Relaxed structures: Fd-3m Ca2Ta2O7(110) on P-3m1 Ba3MgNb2O9(11-20)

1 cell of Ca2Ta2O7(110) on 1 of Ba3MgNb2O9(11-20), with [1-10] along [0001]; the film is strained by −4.0% and −4.2% in the plane and +2.7% along its normal. The learned potential PET-MAD placed the film on the substrate, for up to three pairs of terminations. DFT then relaxed up to 6 Å on each side of the interface, with the rest of the substrate held and the rest of the film rigid, and the same atoms of each slab alone.

The interface (21 Ba, 20 Ca, 7 Mg, 14 Nb, 133 O and 20 Ta atoms), relaxed in r2SCAN+rVV10:
215
Lattice="7.0718 0 0 0 9.9798 0 0 0 53.76" pbc="T T F"
O 4.806 4.136 6.936
O 2.356 5.951 7.015
O 0.17 2.381 7.223
Ba 2.38 3.408 7.944
Nb 5.79 3.184 8.112
O 4.673 1.572 8.209
O 2.204 8.438 8.225
O 0.069 5.145 8.345
Ba 4.766 6.402 8.272
Ba 0.015 0.077 8.419
Nb 1.397 6.604 8.399
Mg 3.486 9.957 8.592
O 7.027 7.564 9.645
O 2.245 0.911 9.732
O 4.799 4.097 9.67
O 4.769 9.073 9.731
O 2.428 5.938 9.779
O 6.997 2.426 9.887
Ba 7.038 4.958 11.142
Nb 1.239 1.742 11.177
Ba 4.705 1.726 11.181
O 2.304 3.313 11.193
Mg 3.589 4.96 11.174
O 4.804 6.685 11.201
Nb 5.828 8.313 11.187
O 0.001 9.942 11.193
Ba 2.358 8.35 11.271
O 2.307 0.854 12.591
O 0 2.495 12.63
O 0 7.485 12.63
O 4.765 9.126 12.591
O 4.765 4.136 12.669
O 2.307 5.844 12.669
Ba 0 0 14.07
Mg 3.536 0 14.07
O 4.765 1.708 14.07
Ba 2.356 3.327 14.07
Nb 5.804 3.327 14.07
O 0 4.99 14.07
Nb 1.267 6.653 14.07
Ba 4.716 6.653 14.07
O 2.307 8.271 14.07
O 0 2.495 15.511
O 4.765 4.136 15.472
O 2.307 5.844 15.472
O 0 7.485 15.511
O 2.307 0.854 15.55
O 4.765 9.126 15.55
O 0 0 16.951
Nb 1.267 1.663 16.951
Ba 4.716 1.663 16.951
O 2.307 3.282 16.951
Ba 0 4.99 16.951
Mg 3.536 4.99 16.951
O 4.765 6.698 16.951
Ba 2.356 8.316 16.951
Nb 5.804 8.316 16.951
O 2.307 0.854 18.353
O 0 2.495 18.392
O 4.765 4.136 18.431
O 2.307 5.844 18.431
O 0 7.485 18.392
O 4.765 9.126 18.353
Ba 0 0 19.832
Mg 3.536 0 19.832
O 4.765 1.708 19.832
Ba 2.356 3.327 19.832
Nb 5.804 3.327 19.832
O 0 4.99 19.832
Nb 1.267 6.653 19.832
Ba 4.716 6.653 19.832
O 2.307 8.271 19.832
O 4.765 4.136 21.234
O 2.307 5.844 21.234
O 2.307 0.854 21.312
O 0 2.495 21.273
O 0 7.485 21.273
O 4.765 9.126 21.312
Ba 4.725 1.693 22.711
O 2.328 3.297 22.655
Ba 0.005 4.927 22.652
Mg 3.55 4.978 22.731
O 4.796 6.699 22.694
Ba 2.361 8.332 22.696
Nb 5.821 8.327 22.682
O 0.016 9.917 22.709
Nb 1.307 1.725 22.764
O 2.327 0.834 24.128
O 7.07 2.385 24.137
O 0.034 7.403 24.103
O 4.894 4.104 24.16
O 2.418 5.947 24.152
O 4.84 9.093 24.21
Nb 1.115 6.428 25.449
Ba 0.039 0.034 25.475
Mg 3.562 0.091 25.505
Ba 4.656 6.573 25.547
O 4.796 1.668 25.649
Nb 5.739 3.29 25.638
O 0.199 4.793 25.554
O 2.313 8.417 25.654
O 0.152 7.493 26.831
O 4.867 4.302 26.863
O 2.297 6.164 26.961
Ba 2.377 3.526 27.134
O 0.003 2.282 27.405
O 3.256 0.082 27.568
Ta 2.24 8.156 27.628
O 4.029 7.692 27.865
O 0.847 9.684 28.034
Ca 6.065 8.338 28.494
O 5.511 0.564 28.935
Ta 0.273 1.276 28.966
O 2.125 1.804 29.241
Ta 3.686 0.707 29.388
O 2.046 4.443 29.401
O 1.69 7.474 29.4
O 5.376 4.013 29.545
Ca 0.176 5.522 29.628
Ca 3.757 5.846 29.561
O 5.636 6.908 29.917
O 3.412 9.264 30.499
O 6.985 2.097 30.715
O 0.493 9.609 30.674
O 4.101 1.837 30.934
Ta 5.457 3.249 31.196
Ca 1.985 3.257 31.336
Ta 1.731 8.351 31.288
Ca 5.373 8.188 31.628
O 4.043 4.467 31.82
O 6.875 4.501 31.776
O 3.225 7.03 31.758
O 0.499 7.065 31.844
O 1.911 9.02 33.147
Ca 0.129 0.865 33.215
O 1.917 2.107 33.223
O 1.89 5.01 33.241
Ta 0.117 5.729 33.24
Ta 3.641 5.775 33.183
O 5.427 6.527 33.247
O 5.478 2.599 33.251
O 5.439 9.537 33.298
Ca 3.718 0.899 33.376
O 4.03 4.55 34.693
O 6.837 4.551 34.694
O 0.495 7.019 34.691
O 3.302 7.02 34.688
Ca 1.897 3.285 35.114
Ta 5.434 3.292 35.111
Ta 1.898 8.278 35.109
Ca 5.434 8.281 35.113
O 4.034 2.027 35.533
O 6.833 2.029 35.536
O 0.498 9.541 35.532
O 3.299 9.54 35.533
O 5.434 0.036 37.004
Ta 0.13 0.793 37.001
Ta 3.668 0.794 37.001
O 1.899 1.548 36.999
O 5.432 3.963 37.001
O 1.897 4.491 37.003
Ca 0.132 5.785 37.004
Ca 3.664 5.785 37
O 5.434 7.077 37.003
O 1.9 7.607 37.002
O 4.031 2.029 38.471
O 6.837 2.031 38.468
O 0.494 9.54 38.473
O 3.301 9.541 38.474
Ca 1.898 3.291 38.893
Ta 5.434 3.288 38.889
Ta 1.898 8.282 38.891
Ca 5.433 8.275 38.894
O 6.835 4.55 39.313
O 4.034 4.552 39.312
O 0.498 7.017 39.313
O 3.297 7.018 39.316
Ca 0.128 0.795 40.78
Ca 3.667 0.795 40.784
O 1.898 2.087 40.783
O 5.436 2.618 40.782
O 1.899 5.026 40.784
Ta 0.132 5.784 40.781
Ta 3.666 5.783 40.781
O 5.435 6.537 40.779
O 1.896 8.953 40.781
O 5.433 9.481 40.783
O 4.062 4.57 42.21
O 6.808 4.57 42.211
O 0.486 7.091 42.224
O 3.31 7.09 42.222
Ca 5.434 8.162 42.561
Ta 1.899 8.258 42.614
Ca 1.899 3.349 42.659
Ta 5.436 3.313 42.831
O 3.97 2.039 43.14
O 6.901 2.042 43.141
O 0.429 9.519 43.234
O 3.367 9.519 43.235
O 1.896 4.645 44.385
O 5.432 4.064 44.516
O 5.434 7.22 44.546
O 1.901 7.533 44.482
Ta 0.202 0.78 44.616
Ta 3.598 0.779 44.617
Ca 0.074 5.674 44.685
Ca 3.719 5.675 44.679
O 1.901 1.654 44.851
O 5.436 0.937 45.188
O 0.536 9.583 46.073
O 3.265 9.581 46.073
Ta 1.9 7.987 46.292
Ca 5.434 8.179 46.427
O 0.416 7.033 46.82
O 3.379 7.029 46.825

The strained slab of Fd-3m Ca2Ta2O7(110) alone (20 Ca, 70 O and 20 Ta atoms), relaxed in r2SCAN+rVV10:
110
Lattice="7.0718 0 0 0 9.9798 0 0 0 33.6" pbc="T T F"
O 0.417 7.031 6.981
O 3.377 7.031 6.98
Ca 5.433 8.167 7.357
Ta 1.897 7.991 7.511
O 0.537 9.589 7.705
O 3.26 9.589 7.705
O 5.434 0.935 8.603
O 1.899 1.646 8.969
Ca 0.1 5.712 9.129
Ca 3.695 5.712 9.13
Ta 0.201 0.768 9.168
Ta 3.595 0.767 9.168
O 5.434 4.076 9.249
O 5.433 7.238 9.251
O 1.897 7.522 9.31
O 1.897 4.629 9.407
O 0.418 9.491 10.52
O 3.378 9.49 10.52
O 3.973 2.017 10.675
O 6.896 2.018 10.674
Ta 5.434 3.298 10.904
Ca 1.898 3.334 11.114
Ta 1.898 8.263 11.212
Ca 5.434 8.171 11.258
O 4.064 4.536 11.581
O 6.803 4.536 11.582
O 0.501 7.07 11.59
O 3.295 7.07 11.589
O 1.897 2.11 13.031
O 1.898 5.047 13.004
Ta 0.111 5.728 13.02
Ta 3.686 5.728 13.019
O 5.434 6.553 13.019
O 1.898 9.032 12.978
O 5.434 9.498 13.013
Ca 0.075 0.914 13.052
Ca 3.72 0.914 13.054
O 5.434 2.628 13.051
O 4.03 4.545 14.488
O 6.837 4.546 14.489
O 0.495 7.014 14.486
O 3.301 7.015 14.483
Ca 1.897 3.28 14.909
Ta 5.434 3.287 14.906
Ta 1.898 8.273 14.904
Ca 5.434 8.276 14.908
O 4.034 2.022 15.328
O 6.833 2.024 15.331
O 0.498 9.537 15.327
O 3.299 9.535 15.328
O 5.434 0.031 16.799
Ta 0.13 0.788 16.796
Ta 3.667 0.789 16.796
O 1.899 1.543 16.794
O 5.432 3.958 16.796
O 1.897 4.486 16.798
Ca 0.131 5.78 16.799
Ca 3.664 5.78 16.795
O 5.434 7.072 16.798
O 1.9 7.603 16.797
O 4.031 2.024 18.266
O 6.837 2.026 18.263
O 0.494 9.535 18.268
O 3.301 9.536 18.269
Ca 1.898 3.286 18.688
Ta 5.434 3.283 18.684
Ta 1.898 8.277 18.686
Ca 5.433 8.27 18.689
O 4.034 4.547 19.107
O 6.834 4.545 19.108
O 0.498 7.012 19.108
O 3.297 7.013 19.111
Ca 0.128 0.79 20.575
Ca 3.667 0.79 20.579
O 1.898 2.082 20.578
O 5.436 2.613 20.577
O 1.898 5.021 20.578
Ta 0.131 5.779 20.576
Ta 3.666 5.778 20.576
O 5.435 6.532 20.574
O 1.896 8.948 20.576
O 5.433 9.476 20.578
O 4.061 4.565 22.005
O 6.807 4.565 22.006
O 0.485 7.086 22.019
O 3.31 7.085 22.017
Ca 5.434 8.157 22.356
Ta 1.898 8.253 22.409
Ca 1.898 3.344 22.454
Ta 5.436 3.308 22.626
O 3.97 2.034 22.935
O 6.901 2.037 22.936
O 0.429 9.514 23.029
O 3.366 9.514 23.029
O 1.896 4.64 24.179
O 5.432 4.059 24.311
O 5.434 7.215 24.341
O 1.901 7.528 24.277
Ta 0.202 0.775 24.411
Ta 3.598 0.774 24.411
Ca 0.074 5.669 24.48
Ca 3.719 5.67 24.474
O 1.9 1.649 24.646
O 5.436 0.932 24.983
O 0.536 9.578 25.868
O 3.265 9.575 25.868
Ta 1.9 7.982 26.087
Ca 5.434 8.174 26.222
O 0.415 7.028 26.615
O 3.378 7.024 26.62
